Relaxed surfaces of CdBi2O4 (P42/mbc)

Miller indices refer to the conventional cell with roughly a = 9.0 Å, c = 6.4 Å. A slab's termination, or an adsorbate's site, needn't be the most stable one. Unless it was free, the lattice is the bulk crystal's, which may come from another functional.

A (110) slab (16 Bi, 8 Cd and 32 O atoms), relaxed in r2SCAN with the first 20 atoms held:
56
Lattice="6.384 0 0 0 12.7165 0 0 0 28.944" pbc="T T F"
O 0 7.949 11.74
O 3.192 11.126 11.74
Bi 3.192 6.45 12.263
Bi 0 12.625 12.263
O 0 2.732 12.881
O 3.192 3.626 12.881
O 1.596 9.537 13.588
O 4.788 9.537 13.588
Bi 3.192 2.209 14.38
Bi 0 4.149 14.38
Bi 0 8.568 14.564
Bi 3.192 10.507 14.564
O 1.596 3.179 15.356
O 4.788 3.179 15.356
O 3.192 9.09 16.063
O 0 9.985 16.063
Bi 0 0.092 16.681
Bi 3.192 6.266 16.681
O 3.192 1.591 17.204
O 0 4.767 17.204
O 1.596 3.179 7.167
O 4.788 3.179 7.167
Bi 0 2.332 8.176
Bi 3.192 4.027 8.176
O 3.192 2.633 9.74
O 0 3.726 9.74
Bi 0 6.395 10.307
Bi 3.192 12.68 10.307
O 3.192 8.038 10.904
O 0 11.036 10.904
O 1.591 0.877 11.307
O 4.793 0.877 11.307
Cd 1.596 3.179 11.285
Cd 4.788 3.179 11.285
O 1.601 5.482 11.307
O 4.783 5.482 11.307
Cd 1.596 9.537 11.342
Cd 4.788 9.537 11.342
Cd 1.596 3.179 17.602
Cd 4.788 3.179 17.602
O 1.601 7.235 17.637
O 4.783 7.235 17.637
O 1.591 11.84 17.637
O 4.793 11.84 17.637
Cd 1.596 9.537 17.659
Cd 4.788 9.537 17.659
O 0 1.68 18.04
O 3.192 4.678 18.04
Bi 3.192 0.036 18.637
Bi 0 6.322 18.637
O 0 8.991 19.204
O 3.192 10.084 19.204
Bi 3.192 8.69 20.768
Bi 0 10.385 20.768
O 1.596 9.537 21.777
O 4.788 9.537 21.777

A (100) slab (16 Bi, 8 Cd and 32 O atoms), relaxed in r2SCAN with the first 30 atoms held:
56
Lattice="6.384 0 0 0 8.9919 0 0 0 32.4438" pbc="T T F"
Cd 1.596 0 11.726
Cd 4.788 0 11.726
O 0 1.439 12.533
O 3.192 0.807 13.165
Bi 3.192 2.869 13.223
O 1.596 7.369 13.349
O 4.788 7.369 13.349
Bi 0 5.993 13.353
Bi 0 1.497 14.595
O 1.596 2.873 14.599
O 4.788 2.873 14.599
Bi 3.192 7.365 14.725
O 3.192 5.303 14.782
O 0 5.935 15.415
Cd 1.596 4.496 16.222
Cd 4.788 4.496 16.222
O 0 3.057 17.029
Bi 3.192 1.627 17.719
O 3.192 3.689 17.661
O 1.596 6.119 17.845
O 4.788 6.119 17.845
Bi 0 7.495 17.849
O 1.596 1.623 19.095
O 4.788 1.623 19.095
Bi 0 2.999 19.091
Bi 3.192 6.123 19.221
O 3.192 8.185 19.278
O 0 7.552 19.911
Cd 1.596 0 20.718
Cd 4.788 0 20.718
Cd 6.049 5.042 8.21
O 1.263 6.734 8.22
O 4.716 6.789 8.271
O 0.961 3.456 8.731
Bi 6.207 8.268 8.717
Bi 3.237 2.313 9.031
O 4.265 4.101 9.31
Bi 2.968 6.439 9.534
O 5.179 1.496 9.936
O 3.138 8.408 10.178
Bi 0.071 3.033 10.629
O 6.38 7.74 10.693
O 2.091 2.163 10.803
O 4.292 6.829 21.641
O 0.004 1.252 21.751
Bi 6.313 5.959 21.815
O 3.246 0.584 22.266
O 1.205 7.496 22.507
Bi 3.416 2.553 22.91
O 2.119 4.891 23.134
Bi 3.147 6.679 23.413
Bi 0.177 0.723 23.727
O 5.423 5.536 23.713
O 1.668 2.203 24.173
O 5.121 2.258 24.223
Cd 0.335 3.95 24.233

A (210) slab (24 Bi, 12 Cd and 48 O atoms), relaxed in r2SCAN with the first 48 atoms held:
84
Lattice="6.384 0 0 0 20.1065 0 0 0 30.2638" pbc="T T F"
O 1.596 2.178 11.81
O 4.788 2.178 11.81
Bi 0 12.12 11.87
O 3.192 4.667 12.168
O 0 19.18 12.45
Bi 3.192 13.96 12.484
O 3.192 20.029 12.733
Bi 3.192 2.797 13.039
O 0 4.384 13.017
Cd 1.596 6.032 13.095
Cd 4.788 6.032 13.095
O 0 7.68 13.173
Bi 3.192 9.267 13.151
O 3.192 12.142 13.457
O 0 12.991 13.74
Bi 3.192 18.21 13.707
O 3.192 7.397 14.022
Bi 0 20.05 14.32
O 1.596 9.886 14.38
O 4.788 9.886 14.38
O 1.596 18.822 14.939
O 4.788 18.822 14.939
Bi 0 8.654 14.991
Cd 1.596 12.064 15.106
Cd 4.788 12.064 15.106
Bi 0 15.474 15.22
O 1.596 5.306 15.273
O 4.788 5.306 15.273
O 1.596 14.241 15.832
O 4.788 14.241 15.832
Bi 0 4.078 15.892
O 3.192 16.73 16.19
Bi 3.192 5.917 16.505
O 0 11.137 16.471
O 3.192 11.986 16.754
O 0 16.448 17.038
Bi 3.192 14.86 17.06
Cd 1.596 18.096 17.116
Cd 4.788 18.096 17.116
Bi 3.192 1.225 17.173
O 0 19.744 17.194
O 3.192 4.099 17.479
Bi 3.192 10.168 17.728
O 0 4.948 17.762
O 3.192 19.461 18.043
Bi 0 12.008 18.341
O 1.596 1.844 18.401
O 4.788 1.844 18.401
O 1.598 1.35 7.281
O 4.786 1.35 7.281
Bi 0 0.149 7.795
Bi 3.192 1.809 8.519
O 3.192 0.016 9.609
O 0 0.796 9.785
Cd 1.586 20.094 11.115
Cd 4.798 20.094 11.115
Bi 0 3.372 11.176
O 1.595 13.346 11.285
O 4.789 13.346 11.285
O 1.587 10.744 18.955
O 4.797 10.744 18.955
Bi 0 0.673 19.075
Cd 1.59 4.029 19.142
Cd 4.794 4.029 19.142
Bi 0 7.475 19.334
O 1.59 6.204 19.883
O 4.794 6.204 19.883
O 0 2.963 20.412
O 3.192 8.607 20.497
O 3.192 3.976 20.763
O 0 8.479 21.13
Bi 3.192 13.211 21.054
Bi 3.192 6.64 21.184
Cd 1.605 10.046 21.168
Cd 4.779 10.046 21.168
O 0 11.588 21.304
Bi 3.192 2.139 21.772
O 3.192 11.356 21.993
O 1.592 14.04 22.081
O 4.792 14.04 22.081
Bi 0 3.741 22.359
Bi 0 12.967 22.855
O 1.598 2.601 23.01
O 4.786 2.601 23.01
